Relaxed structures from a DFT study of the gas-phase ligand exchange Ir(acac)(CO)2 + Si2H6 → IrH(CO)2 + CH3C(O)CHC(CH3)OSiH2SiH3; acac: acetylacetonate

They can include metastable forms and fragments. Learned potentials proposed many of the starting structures.

A free molecule (5 C, 12 H, 2 O and 2 Si atoms, singlet), relaxed in ωB97X-D3(BJ):
21
pbc="F F F"
C 1.086 -0.356 2.67
H 2.038 -0.895 2.752
H 1.246 0.713 2.889
H 0.367 -0.739 3.411
C 0.53 -0.497 1.272
O 1.185 -1.076 0.401
C -0.785 0.068 1.016
H -1.294 0.581 1.833
C -1.461 -0.075 -0.158
C -2.867 0.421 -0.334
H -3.515 -0.425 -0.613
H -2.899 1.143 -1.165
H -3.254 0.893 0.578
O -1.005 -0.679 -1.251
Si 0.512 -0.857 -1.99
H 0.063 -0.742 -3.412
H 1.054 -2.225 -1.863
Si 2.003 0.886 -1.58
H 1.465 1.772 -0.511
H 2.207 1.726 -2.795
H 3.325 0.364 -1.149

An intermediate (7 C, 13 H, 1 Ir, 4 O and 2 Si atoms, singlet), relaxed in ωB97X-D3(BJ):
27
pbc="F F F"
Ir 0.58 1.024 -0.934
C -1.224 -2.273 1.25
H -1.916 -2.617 0.466
H -0.329 -2.911 1.195
H -1.695 -2.386 2.235
C -0.821 -0.849 0.964
O -0.336 -0.683 -0.21
C -1.006 0.134 1.94
H -1.436 -0.19 2.888
C -0.75 1.518 1.792
C -1.11 2.452 2.923
H -1.824 3.204 2.551
H -1.545 1.928 3.783
H -0.204 2.991 3.24
O -0.247 2.077 0.777
C 1.608 2.428 -1.571
O 2.271 3.277 -1.948
C -0.996 1.319 -2.134
O -1.847 1.429 -2.874
Si 1.66 -0.356 -2.512
H 3.129 -0.113 -2.594
H 1.855 0.63 -0.031
H 1.155 -0.167 -3.907
Si 1.303 -2.578 -1.913
H 2.122 -3.467 -2.789
H -0.118 -2.983 -2.079
H 1.719 -2.836 -0.508
